Relaxed structures from a DFT study of the bcc Mo(110) / 7 atomic planes of Ta-terminated rock-salt TaN(111) / fcc Cu(111) junction

They can include metastable forms and reference structures, such as a clean host or a free molecule. Learned potentials proposed many of the starting structures, and made any amorphous part.

The stack (Cu60Mo50N27Ta36), relaxed in r2SCAN under constraints:
173
Lattice="5.1942 0 0 -2.5575 13.4716 0 0 0 43" pbc="T T F"
Mo 3.768 0.674 6.5
Mo 0.915 2.021 6.5
Mo 3.256 3.368 6.5
Mo 0.403 4.715 6.5
Mo 2.745 6.062 6.5
Mo -0.108 7.409 6.5
Mo 2.233 8.757 6.5
Mo -0.62 10.104 6.5
Mo 1.722 11.451 6.5
Mo -1.131 12.798 6.5
Mo 0 0 8.732
Mo 2.341 1.347 8.732
Mo -0.511 2.694 8.732
Mo 1.83 4.041 8.732
Mo -1.023 5.389 8.732
Mo 1.318 6.736 8.732
Mo -1.535 8.083 8.732
Mo 0.807 9.43 8.732
Mo -2.046 10.777 8.732
Mo 0.295 12.124 8.732
Mo 3.766 0.674 10.982
Mo 0.921 2.016 10.979
Mo 3.264 3.359 10.972
Mo 0.412 4.704 10.959
Mo 2.749 6.054 10.956
Mo -0.108 7.41 10.956
Mo 2.229 8.767 10.955
Mo -0.63 10.116 10.958
Mo 1.71 11.461 10.973
Mo -1.139 12.804 10.979
Mo 1.326 6.732 13.15
Mo 3.658 8.086 13.149
Mo 2.347 1.337 13.235
Mo -0.492 2.678 13.22
Mo 1.853 4.023 13.196
Mo -0.999 5.382 13.177
Mo 0.784 9.434 13.176
Mo 3.121 10.79 13.195
Mo 0.272 12.132 13.218
Mo 2.627 13.47 13.239
Mo 3.379 3.375 15.438
Mo 0.529 4.718 15.392
Mo 2.819 6.065 15.362
Mo -0.109 7.421 15.423
Mo 2.155 8.764 15.362
Mo -0.742 10.102 15.393
Mo 1.593 11.423 15.447
Mo 3.76 0.659 15.493
Mo 0.983 2.023 15.47
Mo -1.213 12.769 15.485
Ta 2.312 4.359 17.731
Ta 2.407 1.391 17.769
Ta -0.255 2.851 17.767
Ta -0.257 5.87 17.766
Ta 2.536 7.419 17.756
Ta 0.018 8.935 17.804
Ta 2.714 10.453 17.76
Ta 0.031 11.948 17.806
Ta 2.559 13.403 17.784
N 1.468 2.868 19.049
N 1.527 5.947 18.97
N 4.164 4.42 19.147
N 1.703 8.963 19.055
N 1.703 11.891 19.092
N 4.156 1.428 19.179
N -0.892 7.462 19.2
N -0.832 10.422 19.253
N -0.875 13.379 19.259
Ta 3.147 3.024 20.408
Ta 0.885 4.444 20.428
Ta 3.223 5.956 20.449
Ta 0.961 7.415 20.47
Ta 3.291 8.911 20.502
Ta 0.998 10.407 20.517
Ta -1.89 11.895 20.517
Ta 0.729 1.392 20.564
Ta 1 13.396 20.553
N -0.208 3.018 21.581
N -0.126 5.945 21.643
N -0.059 8.905 21.685
N -0.048 11.882 21.669
N 2.592 1.43 21.808
N 2.625 4.482 21.937
N 2.688 7.441 21.989
N 2.723 10.395 22.021
N -2.466 13.332 22.011
Ta 1.583 2.931 23.039
Ta 4.437 1.519 23.073
Ta -0.716 4.429 23.119
Ta 1.615 5.946 23.139
Ta -0.654 7.421 23.165
Ta 1.649 8.928 23.184
Ta -0.637 10.42 23.161
Ta 1.661 11.898 23.182
Ta -0.639 13.334 23.169
N 3.428 2.918 24.359
N 3.511 5.923 24.401
N -1.663 8.927 24.402
N -1.654 11.918 24.444
N 3.567 0.02 24.513
N 0.922 1.433 24.451
N 0.972 4.406 24.518
N 1.037 7.413 24.627
N 1.056 10.427 24.648
Ta -0.01 2.965 25.802
Ta 2.701 4.412 25.788
Ta 0.128 5.869 25.838
Ta 2.803 7.441 25.821
Ta 0.106 8.921 25.82
Ta -2.499 13.444 25.813
Ta 2.589 1.426 25.852
Ta 2.822 10.403 25.861
Ta 0.15 11.982 25.851
Cu 3.776 0.09 27.993
Cu 0.465 1.79 27.995
Cu 3.194 2.541 28.037
Cu 1.266 4.204 27.958
Cu 4.091 4.724 28.013
Cu -1.493 8.888 28.018
Cu 1.356 8.885 28.038
Cu -1.161 13.057 28.027
Cu 2.333 6.43 28.076
Cu -0.141 6.941 28.106
Cu -0.148 10.83 28.092
Cu 2.261 11.35 28.116
Cu -0.034 3.584 30.015
Cu 1.489 1.383 30.092
Cu 3.997 1.408 30.091
Cu 2.577 3.733 30.08
Cu 1.131 5.854 30.094
Cu 3.81 5.942 30.115
Cu 2.528 8.093 30.098
Cu -0.079 8.237 30.134
Cu -1.429 10.401 30.106
Cu 1.255 10.352 30.141
Cu 0.103 12.571 30.079
Cu 2.67 12.721 30.111
Cu 2.634 0.646 32.129
Cu 0.032 0.687 32.133
Cu 1.276 2.916 32.097
Cu 3.864 2.91 32.109
Cu -0.063 5.126 32.121
Cu 2.54 5.166 32.126
Cu -1.333 7.401 32.138
Cu 1.251 7.391 32.116
Cu 2.579 9.626 32.141
Cu -0.029 9.665 32.149
Cu -1.261 11.901 32.12
Cu 1.352 11.891 32.127
Cu -0.016 2.166 34.146
Cu 2.581 2.166 34.146
Cu 1.289 4.411 34.146
Cu 3.886 4.411 34.146
Cu -0.003 6.656 34.146
Cu 2.594 6.656 34.146
Cu -1.295 8.901 34.146
Cu 1.302 8.901 34.146
Cu 0.01 11.147 34.146
Cu 2.607 11.147 34.146
Cu -1.282 13.392 34.146
Cu 1.316 13.392 34.146
Cu 1.284 1.419 36.171
Cu 3.881 1.419 36.171
Cu -0.008 3.664 36.171
Cu 2.589 3.664 36.171
Cu 1.297 5.91 36.171
Cu 3.894 5.91 36.171
Cu 0.005 8.155 36.171
Cu 2.602 8.155 36.171
Cu -1.287 10.4 36.171
Cu 1.31 10.4 36.171
Cu 0.018 12.645 36.171
Cu 2.615 12.645 36.171

The stack (Cu60Mo50N27Ta36), relaxed in r2SCAN under constraints:
173
Lattice="5.1942 0 0 -2.5575 13.4716 0 0 0 43" pbc="T T F"
Mo 3.768 0.674 6.5
Mo 0.915 2.021 6.5
Mo 3.256 3.368 6.5
Mo 0.403 4.715 6.5
Mo 2.745 6.062 6.5
Mo -0.108 7.409 6.5
Mo 2.233 8.757 6.5
Mo -0.62 10.104 6.5
Mo 1.722 11.451 6.5
Mo -1.131 12.798 6.5
Mo 0 0 8.732
Mo 2.341 1.347 8.732
Mo -0.511 2.694 8.732
Mo 1.83 4.041 8.732
Mo -1.023 5.389 8.732
Mo 1.318 6.736 8.732
Mo -1.535 8.083 8.732
Mo 0.807 9.43 8.732
Mo -2.046 10.777 8.732
Mo 0.295 12.124 8.732
Mo 3.767 0.676 10.955
Mo 0.909 2.033 10.954
Mo 3.245 3.38 10.96
Mo 0.39 4.723 10.976
Mo 2.737 6.066 10.979
Mo -0.109 7.408 10.98
Mo 2.24 8.75 10.978
Mo -0.611 10.094 10.97
Mo 1.731 11.44 10.959
Mo -1.127 12.791 10.956
Mo 0.008 0 13.144
Mo 2.333 1.35 13.152
Mo 4.655 2.7 13.184
Mo 1.802 4.054 13.198
Mo 4.149 5.393 13.223
Mo 1.31 6.731 13.239
Mo -1.525 8.072 13.23
Mo 0.827 9.414 13.213
Mo -2.02 10.759 13.195
Mo 0.319 12.12 13.172
Mo 3.753 0.678 15.417
Mo 0.823 2.032 15.362
Mo 3.118 3.357 15.404
Mo -0.488 10.116 15.425
Mo 1.847 11.451 15.383
Mo -1.066 12.809 15.372
Mo 0.275 4.686 15.461
Mo 2.669 6.034 15.485
Mo -0.102 7.4 15.484
Mo 2.308 8.756 15.467
Ta -1.522 11.132 17.726
Ta 1.289 0.721 17.766
Ta 3.981 2.253 17.799
Ta 1.411 3.749 17.778
Ta 3.942 5.232 17.793
Ta 1.238 6.682 17.796
Ta -1.428 8.157 17.76
Ta 1.079 9.621 17.755
Ta 1.112 12.657 17.763
N 2.839 9.666 19.005
N -2.286 12.706 18.963
N 0.404 2.296 19.142
N 2.94 6.669 19.093
N 0.357 11.187 19.144
N 3.043 0.748 19.195
N 3.031 3.682 19.183
N 0.384 8.18 19.222
N 0.476 5.2 19.261
Ta -0.633 9.742 20.44
Ta 2.279 11.191 20.442
Ta 4.88 0.671 20.457
Ta 2.016 2.124 20.476
Ta -0.59 6.725 20.492
Ta 2.291 8.215 20.49
Ta -0.593 12.71 20.452
Ta -0.524 3.802 20.564
Ta 2.309 5.2 20.566
N 3.834 2.141 21.615
N 1.262 6.753 21.649
N 1.223 9.733 21.639
N 1.242 12.687 21.648
N 1.317 3.721 21.817
N 1.388 0.705 21.983
N 4.051 5.322 22.019
N -1.168 8.254 21.968
N -1.182 11.217 21.953
Ta 3.23 0.74 23.134
Ta 0.339 2.254 23.073
Ta 3.175 3.679 23.052
Ta 0.679 8.237 23.14
Ta -2.214 12.722 23.142
Ta 0.681 5.332 23.171
Ta 2.977 6.773 23.171
Ta 2.965 9.736 23.159
Ta 0.681 11.215 23.154
N 2.187 2.27 24.375
N -0.34 6.745 24.434
N -0.347 9.73 24.381
N -0.318 12.733 24.41
N 4.905 0.777 24.545
N -0.332 3.759 24.452
N 2.328 5.173 24.509
N 2.373 8.237 24.632
N 2.377 11.255 24.613
Ta 1.441 0.782 25.795
Ta 3.934 2.23 25.816
Ta 4.007 5.224 25.809
Ta 1.46 6.683 25.839
Ta -1.051 8.269 25.847
Ta 1.439 9.749 25.805
Ta -1.045 11.225 25.817
Ta 1.342 3.772 25.854
Ta 1.492 12.792 25.858
Cu 2.821 0.472 28.029
Cu -0.001 0.987 27.964
Cu 1.921 2.66 28.046
Cu 4.397 3.406 28.005
Cu 2.542 5.115 27.992
Cu 0.168 5.594 28.024
Cu -0.146 9.761 28.01
Cu 2.7 9.774 28.025
Cu 3.624 7.316 28.109
Cu 1.207 7.821 28.089
Cu 1.206 11.713 28.114
Cu -1.501 12.231 28.076
Cu 3.909 1.601 30.023
Cu 1.323 1.444 30.083
Cu 0.255 3.798 30.091
Cu 2.762 3.782 30.091
Cu 4 5.938 30.11
Cu 1.431 6.083 30.082
Cu -0.073 8.251 30.106
Cu 2.61 8.299 30.137
Cu 1.279 10.412 30.132
Cu -1.308 10.558 30.093
Cu -0.014 12.707 30.119
Cu 2.5 12.797 30.096
Cu 1.27 0.014 32.128
Cu 3.861 0.055 32.124
Cu 0.02 2.266 32.1
Cu 2.607 2.273 32.11
Cu 1.392 4.535 32.13
Cu 3.985 4.497 32.134
Cu 0.066 6.754 32.122
Cu 2.679 6.763 32.128
Cu -1.271 9.027 32.141
Cu 1.316 8.986 32.148
Cu 0.023 11.25 32.139
Cu 2.605 11.26 32.116
Cu 0.008 0.771 34.148
Cu 2.606 0.771 34.148
Cu 1.314 3.016 34.148
Cu 3.911 3.016 34.148
Cu 0.022 5.261 34.148
Cu 2.619 5.261 34.148
Cu -1.27 7.507 34.148
Cu 1.327 7.507 34.148
Cu 0.035 9.752 34.148
Cu 2.632 9.752 34.148
Cu -1.257 11.997 34.148
Cu 1.34 11.997 34.148
Cu 1.306 1.517 36.173
Cu 3.903 1.517 36.173
Cu 0.014 3.763 36.173
Cu 2.611 3.763 36.173
Cu 1.319 6.008 36.173
Cu 3.916 6.008 36.173
Cu 0.027 8.253 36.173
Cu 2.624 8.253 36.173
Cu -1.265 10.499 36.173
Cu 1.332 10.499 36.173
Cu 0.04 12.744 36.173
Cu 2.638 12.744 36.173

The stack (Cu60Mo50N27Ta36), relaxed in r2SCAN under constraints:
173
Lattice="5.1942 0 0 -2.5575 13.4716 0 0 0 43" pbc="T T F"
Mo 3.768 0.674 6.5
Mo 0.915 2.021 6.5
Mo 3.256 3.368 6.5
Mo 0.403 4.715 6.5
Mo 2.745 6.062 6.5
Mo -0.108 7.409 6.5
Mo 2.233 8.757 6.5
Mo -0.62 10.104 6.5
Mo 1.722 11.451 6.5
Mo -1.131 12.798 6.5
Mo 0 0 8.732
Mo 2.341 1.347 8.732
Mo -0.511 2.694 8.732
Mo 1.83 4.041 8.732
Mo -1.023 5.389 8.732
Mo 1.318 6.736 8.732
Mo -1.535 8.083 8.732
Mo 0.807 9.43 8.732
Mo -2.046 10.777 8.732
Mo 0.295 12.124 8.732
Mo 3.762 0.686 10.955
Mo 0.903 2.033 10.96
Mo 3.243 3.376 10.976
Mo 0.395 4.719 10.979
Mo 2.744 6.061 10.98
Mo -0.102 7.403 10.979
Mo 2.242 8.747 10.97
Mo -0.611 10.093 10.959
Mo 1.726 11.444 10.956
Mo -1.132 12.801 10.956
Mo 0.303 12.125 13.145
Mo 5.186 0.003 13.152
Mo 2.314 1.352 13.184
Mo 4.655 2.707 13.197
Mo 1.807 4.046 13.223
Mo 4.162 5.384 13.239
Mo 1.326 6.725 13.23
Mo -1.516 8.067 13.213
Mo 0.832 9.412 13.195
Mo -2.023 10.773 13.174
Mo 3.678 0.685 15.364
Mo 0.778 2.011 15.402
Mo 2.362 8.769 15.427
Mo -0.495 10.105 15.383
Mo 1.788 11.463 15.371
Mo -1.143 12.804 15.418
Mo 3.126 3.339 15.46
Mo 0.325 4.686 15.485
Mo 2.747 6.052 15.484
Mo -0.037 7.409 15.467
Ta 1.318 9.777 17.724
Ta 1.631 0.898 17.798
Ta 4.258 2.397 17.778
Ta 1.593 3.882 17.796
Ta 4.084 5.329 17.795
Ta 1.415 6.805 17.76
Ta -1.274 8.267 17.754
Ta -1.246 11.303 17.762
Ta 1.567 12.835 17.771
N 0.483 8.312 19.002
N 0.549 11.353 18.966
N 3.248 0.947 19.141
N 0.59 5.317 19.096
N 3.193 9.834 19.142
N 0.683 2.328 19.184
N 3.223 6.825 19.222
N -1.865 12.869 19.194
N 3.325 3.846 19.262
Ta 2.2 8.387 20.434
Ta -0.078 9.839 20.436
Ta 4.861 0.772 20.472
Ta 2.256 5.363 20.494
Ta -0.066 6.86 20.488
Ta 2.247 11.362 20.451
Ta -0.029 12.798 20.462
Ta 2.323 2.451 20.562
Ta -0.036 3.844 20.571
N 1.486 0.799 21.632
N -1.137 8.379 21.619
N -1.112 11.333 21.64
N 4.105 5.394 21.651
N 4.166 2.36 21.823
N 1.651 9.866 21.94
N 1.716 3.967 22.026
N 1.675 6.897 21.957
N 1.682 12.826 21.983
Ta 3.192 0.891 23.089
Ta 0.831 2.339 23.063
Ta 3.517 6.891 23.127
Ta 0.608 8.378 23.14
Ta -1.683 9.85 23.136
Ta 0.628 11.373 23.133
Ta -1.665 12.855 23.139
Ta 3.545 3.967 23.186
Ta 0.631 5.419 23.169
N -0.129 0.885 24.377
N 2.496 5.389 24.415
N 2.48 8.386 24.395
N 2.519 11.37 24.377
N 2.569 2.417 24.458
N -0.009 3.873 24.546
N 0.007 6.893 24.614
N -0.009 9.867 24.583
N -0.003 12.891 24.571
Ta 1.648 0.942 25.833
Ta 4.312 2.377 25.834
Ta 1.687 3.849 25.812
Ta -0.958 5.406 25.85
Ta -0.951 8.366 25.829
Ta 1.729 9.934 25.82
Ta -0.875 11.384 25.824
Ta 1.741 12.85 25.796
Ta 1.77 6.885 25.852
Cu 0.788 2.418 28.043
Cu 0.788 11.416 28.009
Cu 2.163 0.013 28.104
Cu 4.732 0.384 28.078
Cu 3.171 2.458 28.08
Cu -0.346 4.5 28.11
Cu 2.211 4.879 28.075
Cu 0.614 6.918 28.092
Cu 3.438 6.921 28.071
Cu 2.217 8.967 28.094
Cu -0.382 9.341 28.087
Cu -2.014 11.396 28.077
Cu 0.831 0.937 30.121
Cu 3.364 0.942 30.123
Cu -0.542 3.112 30.128
Cu 2.04 3.233 30.124
Cu 0.81 5.43 30.132
Cu 3.469 5.423 30.13
Cu 2.089 7.604 30.135
Cu -0.518 7.726 30.139
Cu -1.783 9.913 30.116
Cu 0.884 9.927 30.119
Cu -0.518 12.091 30.123
Cu 2.062 12.213 30.112
Cu 3.379 3.918 32.149
Cu -1.79 12.902 32.143
Cu 0.793 12.904 32.148
Cu 2.079 1.69 32.154
Cu 4.677 1.661 32.156
Cu 0.766 3.922 32.155
Cu -0.494 6.182 32.157
Cu 2.105 6.152 32.16
Cu 0.807 8.418 32.15
Cu 3.384 8.417 32.157
Cu -0.483 10.642 32.153
Cu 2.118 10.675 32.152
Cu 2.064 0.175 34.173
Cu 4.661 0.175 34.173
Cu 0.772 2.42 34.173
Cu 3.369 2.42 34.173
Cu -0.52 4.665 34.173
Cu 2.077 4.665 34.173
Cu 0.785 6.91 34.173
Cu 3.382 6.91 34.173
Cu -0.507 9.156 34.173
Cu 2.09 9.156 34.173
Cu -1.799 11.401 34.173
Cu 0.798 11.401 34.173
Cu 0.764 0.921 36.198
Cu 3.362 0.921 36.198
Cu -0.527 3.167 36.198
Cu 2.07 3.167 36.198
Cu 0.778 5.412 36.198
Cu 3.375 5.412 36.198
Cu -0.514 7.657 36.198
Cu 2.083 7.657 36.198
Cu -1.806 9.902 36.198
Cu 0.791 9.902 36.198
Cu -0.501 12.148 36.198
Cu 2.096 12.148 36.198

The stack (Cu60Mo50N27Ta36), relaxed in r2SCAN under constraints:
173
Lattice="5.1942 0 0 -2.5575 13.4716 0 0 0 43" pbc="T T F"
Mo 3.768 0.674 6.5
Mo 0.915 2.021 6.5
Mo 3.256 3.368 6.5
Mo 0.403 4.715 6.5
Mo 2.745 6.062 6.5
Mo -0.108 7.409 6.5
Mo 2.233 8.757 6.5
Mo -0.62 10.104 6.5
Mo 1.722 11.451 6.5
Mo -1.131 12.798 6.5
Mo 0 0 8.732
Mo 2.341 1.347 8.732
Mo -0.511 2.694 8.732
Mo 1.83 4.041 8.732
Mo -1.023 5.389 8.732
Mo 1.318 6.736 8.732
Mo -1.535 8.083 8.732
Mo 0.807 9.43 8.732
Mo -2.046 10.777 8.732
Mo 0.295 12.124 8.732
Mo 3.766 0.674 10.982
Mo 0.921 2.016 10.979
Mo 3.264 3.359 10.972
Mo 0.412 4.703 10.959
Mo 2.749 6.054 10.956
Mo -0.108 7.41 10.956
Mo 2.229 8.767 10.955
Mo -0.63 10.116 10.958
Mo 1.71 11.461 10.973
Mo -1.139 12.804 10.979
Mo 1.326 6.732 13.149
Mo 3.658 8.086 13.149
Mo 2.347 1.337 13.235
Mo -0.492 2.677 13.22
Mo 1.853 4.023 13.196
Mo -0.999 5.382 13.176
Mo 0.784 9.434 13.177
Mo 3.121 10.791 13.195
Mo 0.272 12.132 13.219
Mo 2.627 13.469 13.24
Mo 3.38 3.375 15.437
Mo 0.529 4.718 15.392
Mo 2.818 6.065 15.362
Mo -0.11 7.42 15.422
Mo 2.154 8.764 15.361
Mo -0.742 10.102 15.393
Mo 1.593 11.423 15.448
Mo 3.762 0.659 15.493
Mo 0.985 2.024 15.47
Mo -1.212 12.769 15.485
Ta 2.317 4.362 17.731
Ta 2.41 1.393 17.768
Ta -0.251 2.853 17.766
Ta -0.251 5.873 17.767
Ta 2.544 7.422 17.755
Ta 0.025 8.938 17.804
Ta 2.718 10.456 17.76
Ta 0.035 11.95 17.806
Ta 2.562 13.405 17.784
N 1.472 2.871 19.048
N 1.533 5.951 18.97
N 4.169 4.424 19.146
N 1.709 8.965 19.055
N 1.707 11.894 19.092
N 4.16 1.43 19.179
N -0.886 7.465 19.201
N -0.827 10.424 19.253
N -0.87 13.382 19.259
Ta 3.152 3.027 20.407
Ta 0.889 4.447 20.428
Ta 3.228 5.959 20.449
Ta 0.966 7.418 20.47
Ta 3.296 8.914 20.502
Ta 1.003 10.41 20.517
Ta -1.885 11.898 20.517
Ta 0.733 1.395 20.564
Ta 1.005 13.399 20.553
N -0.203 3.021 21.581
N -0.121 5.948 21.643
N -0.054 8.908 21.685
N -0.042 11.884 21.669
N 2.596 1.433 21.807
N 2.63 4.484 21.937
N 2.693 7.444 21.99
N 2.728 10.398 22.021
N -2.46 13.335 22.011
Ta 1.588 2.933 23.039
Ta 4.441 1.521 23.073
Ta -0.711 4.432 23.118
Ta 1.62 5.949 23.138
Ta -0.649 7.424 23.164
Ta 1.653 8.931 23.185
Ta -0.632 10.423 23.161
Ta 1.665 11.901 23.183
Ta -0.633 13.337 23.169
N 3.432 2.92 24.359
N 3.516 5.925 24.4
N -1.658 8.93 24.402
N -1.649 11.922 24.445
N 3.571 0.024 24.515
N 0.927 1.436 24.451
N 0.976 4.409 24.517
N 1.041 7.416 24.626
N 1.062 10.43 24.648
Ta -0.005 2.967 25.803
Ta 2.706 4.414 25.788
Ta 0.133 5.872 25.836
Ta 2.806 7.442 25.82
Ta 0.11 8.924 25.819
Ta -2.495 13.448 25.813
Ta 2.592 1.431 25.853
Ta 2.829 10.407 25.864
Ta 0.157 11.985 25.85
Cu 3.773 0.102 27.988
Cu 0.488 1.784 27.992
Cu 3.221 2.551 28.034
Cu 1.275 4.2 27.956
Cu 4.104 4.735 28.009
Cu -1.492 8.873 28.015
Cu 1.361 8.887 28.034
Cu -1.16 13.041 28.024
Cu 2.337 6.428 28.074
Cu -0.125 6.944 28.104
Cu -0.156 10.817 28.082
Cu 2.242 11.358 28.11
Cu -0.033 3.581 30.014
Cu 1.504 1.361 30.091
Cu 4.006 1.405 30.089
Cu 2.576 3.727 30.082
Cu 1.124 5.846 30.094
Cu 3.807 5.945 30.111
Cu 2.523 8.095 30.103
Cu -0.077 8.241 30.135
Cu -1.43 10.395 30.099
Cu 1.257 10.351 30.137
Cu 0.115 12.566 30.077
Cu 2.675 12.717 30.113
Cu 0.035 2.154 32.11
Cu 2.632 2.178 32.122
Cu 1.274 4.387 32.12
Cu 3.898 4.403 32.111
Cu 2.536 6.632 32.128
Cu -0.051 6.663 32.131
Cu -1.359 8.898 32.144
Cu -0.04 11.128 32.125
Cu 2.56 11.16 32.132
Cu -1.26 13.382 32.133
Cu 1.313 13.395 32.131
Cu 1.264 8.887 32.151
Cu -0.047 0.66 34.148
Cu 2.551 0.66 34.148
Cu 1.259 2.906 34.148
Cu 3.856 2.906 34.148
Cu -0.033 5.151 34.148
Cu 2.564 5.151 34.148
Cu -1.325 7.396 34.148
Cu 1.272 7.396 34.148
Cu -0.02 9.641 34.148
Cu 2.577 9.641 34.148
Cu -1.312 11.887 34.148
Cu 1.285 11.887 34.148
Cu 1.251 1.407 36.173
Cu 3.848 1.407 36.173
Cu -0.041 3.652 36.173
Cu 2.556 3.652 36.173
Cu 1.264 5.898 36.173
Cu 3.861 5.898 36.173
Cu -0.028 8.143 36.173
Cu 2.569 8.143 36.173
Cu -1.32 10.388 36.173
Cu 1.277 10.388 36.173
Cu -0.015 12.633 36.173
Cu 2.583 12.633 36.173

The stack (Cu60Mo50N27Ta36), relaxed in r2SCAN under constraints:
173
Lattice="5.1942 0 0 -2.5575 13.4716 0 0 0 43" pbc="T T F"
Mo 3.768 0.674 6.5
Mo 0.915 2.021 6.5
Mo 3.256 3.368 6.5
Mo 0.403 4.715 6.5
Mo 2.745 6.062 6.5
Mo -0.108 7.409 6.5
Mo 2.233 8.757 6.5
Mo -0.62 10.104 6.5
Mo 1.722 11.451 6.5
Mo -1.131 12.798 6.5
Mo 0 0 8.732
Mo 2.341 1.347 8.732
Mo -0.511 2.694 8.732
Mo 1.83 4.041 8.732
Mo -1.023 5.389 8.732
Mo 1.318 6.736 8.732
Mo -1.535 8.083 8.732
Mo 0.807 9.43 8.732
Mo -2.046 10.777 8.732
Mo 0.295 12.124 8.732
Mo 3.759 0.678 10.978
Mo 0.912 2.023 10.979
Mo 3.26 3.365 10.978
Mo 0.411 4.709 10.975
Mo 2.752 6.053 10.962
Mo -0.104 7.401 10.958
Mo 2.234 8.754 10.958
Mo -0.623 10.111 10.955
Mo 1.713 11.461 10.957
Mo -1.143 12.807 10.969
Mo 0.807 9.429 13.15
Mo 5.171 0.006 13.207
Mo 2.329 1.347 13.231
Mo -0.51 2.686 13.232
Mo 1.847 4.027 13.219
Mo -1.002 5.373 13.203
Mo 1.338 6.728 13.188
Mo -1.525 8.081 13.158
Mo 3.132 10.779 13.171
Mo 0.272 12.132 13.191
Mo 0.507 4.721 15.444
Mo 2.868 6.072 15.398
Mo -0.021 7.405 15.381
Mo 2.251 8.775 15.42
Mo -0.674 10.106 15.382
Mo 1.615 11.453 15.383
Mo -1.259 12.77 15.432
Mo 3.677 0.643 15.469
Mo 0.885 2 15.477
Mo 3.308 3.371 15.471
Ta 2.044 4.184 17.739
Ta 2.231 1.26 17.774
Ta -0.488 2.717 17.767
Ta -0.598 5.684 17.758
Ta 2.041 7.193 17.762
Ta -0.408 8.73 17.774
Ta 2.286 10.23 17.819
Ta -0.193 11.766 17.762
Ta 2.328 13.25 17.793
N 1.154 5.731 19.023
N 1.227 2.713 19.054
N -1.372 7.232 19.083
N -1.211 10.278 19.071
N -1.198 13.207 19.072
N 3.97 1.23 19.24
N 3.882 4.216 19.192
N 1.413 8.783 19.211
N 1.457 11.75 19.257
Ta 2.856 5.708 20.406
Ta 0.645 1.244 20.5
Ta 2.91 2.753 20.487
Ta 0.593 4.241 20.472
Ta 0.402 7.3 20.466
Ta 3.262 8.739 20.529
Ta 0.394 10.24 20.499
Ta -1.909 11.732 20.514
Ta 0.391 13.235 20.516
N -0.434 2.743 21.645
N -0.501 5.712 21.589
N 2.24 10.258 21.675
N 2.241 13.241 21.679
N 2.253 7.254 21.791
N 2.335 4.245 21.948
N 2.365 1.253 21.998
N -0.157 8.807 21.992
N -0.167 11.752 22.012
Ta 4.213 1.271 23.142
Ta 1.309 2.772 23.134
Ta 4.189 4.279 23.114
Ta 1.286 5.758 23.062
Ta -1.065 7.213 23.084
Ta 1.687 8.798 23.19
Ta -1.23 10.262 23.17
Ta 1.671 11.751 23.158
Ta -1.232 13.243 23.173
N 3.166 2.782 24.385
N 3.152 5.736 24.35
N 0.647 10.256 24.39
N 0.647 13.252 24.428
N 0.699 7.281 24.468
N 0.655 1.309 24.581
N 0.619 4.227 24.553
N 3.353 8.723 24.576
N -1.831 11.764 24.635
Ta 2.376 1.294 25.816
Ta 2.341 4.311 25.793
Ta -0.224 5.766 25.781
Ta 2.469 7.198 25.837
Ta -0.104 8.773 25.811
Ta 2.414 10.246 25.819
Ta -0.069 11.716 25.85
Ta 2.434 13.293 25.845
Ta -0.336 2.746 25.87
Cu 3.681 0.887 28.039
Cu 0.867 1.378 27.986
Cu 2.726 3.093 27.986
Cu 0.295 3.837 28.048
Cu 3.573 5.507 27.972
Cu 1.193 6.014 27.978
Cu -1.553 10.176 28.046
Cu 0.796 10.195 28.011
Cu -0.563 7.744 28.066
Cu 2.128 8.237 28.104
Cu 2.141 12.133 28.088
Cu -0.648 12.644 28.11
Cu 2.248 4.875 30.004
Cu 4.947 0.386 30.082
Cu 2.318 0.533 30.111
Cu 1.087 2.692 30.093
Cu 3.768 2.67 30.08
Cu -0.335 5.016 30.09
Cu 3.423 7.147 30.08
Cu 0.903 7.219 30.103
Cu -0.372 9.382 30.097
Cu 2.21 9.524 30.133
Cu -1.65 11.642 30.138
Cu 0.862 11.691 30.104
Cu -0.278 1.934 32.124
Cu 2.318 1.971 32.131
Cu 0.958 4.197 32.106
Cu 3.559 4.201 32.094
Cu 2.228 6.414 32.114
Cu -0.368 6.454 32.123
Cu 0.956 8.683 32.133
Cu 3.539 8.676 32.113
Cu -0.327 10.912 32.138
Cu 2.26 10.951 32.145
Cu -1.556 13.177 32.127
Cu 1.025 13.187 32.12
Cu 0.966 1.205 34.144
Cu 3.563 1.205 34.144
Cu -0.326 3.45 34.144
Cu 2.271 3.45 34.144
Cu 0.979 5.695 34.144
Cu 3.576 5.695 34.144
Cu -0.313 7.941 34.144
Cu 2.284 7.941 34.144
Cu -1.605 10.186 34.144
Cu 0.992 10.186 34.144
Cu -0.3 12.431 34.144
Cu 2.298 12.431 34.144
Cu 2.266 0.458 36.168
Cu 4.863 0.458 36.168
Cu 0.974 2.704 36.168
Cu 3.571 2.704 36.168
Cu -0.318 4.949 36.168
Cu 2.279 4.949 36.168
Cu 0.987 7.194 36.168
Cu 3.584 7.194 36.168
Cu -0.305 9.439 36.168
Cu 2.292 9.439 36.168
Cu -1.597 11.685 36.168
Cu 1 11.685 36.168
